Relaxed structures: Pmmn Ag3Sn(001) on Pna21 BeSiN2(100)

1 cell of Ag3Sn(001) on 1 of BeSiN2(100), with [100] along [001]; the film is strained by −1.9% and −4.7% in the plane and +4.5% along its normal. The learned potential PET-MAD placed the film on the substrate, for up to three pairs of terminations. DFT then relaxed up to 6 Å on each side of the interface, with the rest of the substrate held and the rest of the film rigid, and the same atoms of each slab alone.

The interface (18 Ag, 14 Be, 28 N, 14 Si and 6 Sn atoms), relaxed in r2SCAN+rVV10:
80
Lattice="4.6722 0 0 0 5.7387 0 0 0 46.08" pbc="T T F"
N 0.629 5.062 7.03
N 0.602 2.176 7.055
Si 2.223 2.17 7.264
Be 2.174 5.041 7.252
Be 0.018 0.682 7.673
N 2.963 3.613 7.692
Si 0.049 3.678 7.73
N 2.925 0.734 7.824
N 0.606 0.715 9.541
Si 2.331 0.709 9.51
N 0.558 3.598 9.459
Be 2.303 3.599 9.57
N 2.906 2.142 10.303
Be 0.014 2.16 10.286
Si 0.022 5.018 10.304
N 2.938 5.03 10.28
N 0.59 2.169 11.979
Si 2.339 2.152 11.951
N 0.564 5.003 11.95
Be 2.338 5.02 11.962
Be 0.002 0.719 12.783
N 2.9 0.735 12.795
Si 0.003 3.587 12.795
N 2.926 3.57 12.766
Si 2.339 0.718 14.436
N 0.564 3.605 14.435
Be 2.338 3.588 14.447
N 0.59 0.701 14.464
N 2.9 2.134 15.28
Be 0.002 2.151 15.268
Si 0.003 5.021 15.279
N 2.926 5.038 15.251
N 0.59 2.169 16.948
Si 2.339 2.152 16.92
N 0.564 5.003 16.92
Be 2.338 5.02 16.932
N 2.926 3.57 17.736
Be 0.002 0.719 17.752
N 2.9 0.735 17.764
Si 0.003 3.587 17.764
N 0.59 0.706 19.447
Si 2.343 0.722 19.406
N 0.571 3.6 19.408
Be 2.345 3.587 19.416
N 2.898 2.141 20.238
Be 4.662 2.172 20.235
Si 0.005 5.011 20.246
N 2.934 5.037 20.196
Si 2.357 2.166 21.906
N 0.593 5.037 21.899
Be 2.355 5.044 21.897
N 0.608 2.207 21.991
Be 4.588 0.748 22.45
N 2.954 0.731 22.647
N 2.965 3.611 22.59
Si 4.671 3.654 22.835
Sn 2.526 0.64 24.757
Ag 2.473 3.487 24.854
Ag 0.182 4.897 25.32
Ag 0.194 2.042 25.569
Ag 2.603 4.928 27.318
Ag 2.592 2.086 27.359
Ag 0.264 0.613 28.17
Sn 0.263 3.506 28.254
Sn 2.597 0.632 29.965
Ag 2.596 3.501 30.068
Ag 0.259 2.06 30.97
Ag 0.261 4.942 30.973
Ag 2.597 2.074 32.666
Ag 2.596 4.929 32.666
Ag 0.26 0.631 33.569
Sn 0.261 3.501 33.675
Sn 2.594 0.634 35.324
Ag 2.594 3.5 35.467
Ag 0.26 2.078 36.349
Ag 0.261 4.922 36.348
Ag 2.598 2.083 38.074
Ag 2.598 4.919 38.073
Ag 0.261 0.629 38.857
Sn 0.261 3.501 39.076

The strained slab of Pmmn Ag3Sn(001) alone (18 Ag and 6 Sn atoms), relaxed in r2SCAN+rVV10:
24
Lattice="4.6722 0 0 0 5.7387 0 0 0 28" pbc="T T F"
Sn 2.615 0.675 6.702
Ag 2.615 3.546 6.993
Ag 0.279 2.095 7.754
Ag 0.278 4.995 7.756
Ag 2.614 2.1 9.47
Ag 2.614 4.99 9.473
Ag 0.278 0.677 10.35
Sn 0.278 3.546 10.469
Sn 2.613 0.68 12.144
Ag 2.613 3.55 12.248
Ag 0.276 2.109 13.149
Ag 0.278 4.99 13.153
Ag 2.613 2.122 14.846
Ag 2.613 4.978 14.846
Ag 0.277 0.68 15.749
Sn 0.277 3.549 15.855
Sn 2.611 0.682 17.504
Ag 2.61 3.548 17.646
Ag 0.276 2.127 18.529
Ag 0.278 4.971 18.528
Ag 2.614 2.131 20.254
Ag 2.615 4.968 20.252
Ag 0.278 0.678 21.037
Sn 0.278 3.549 21.256
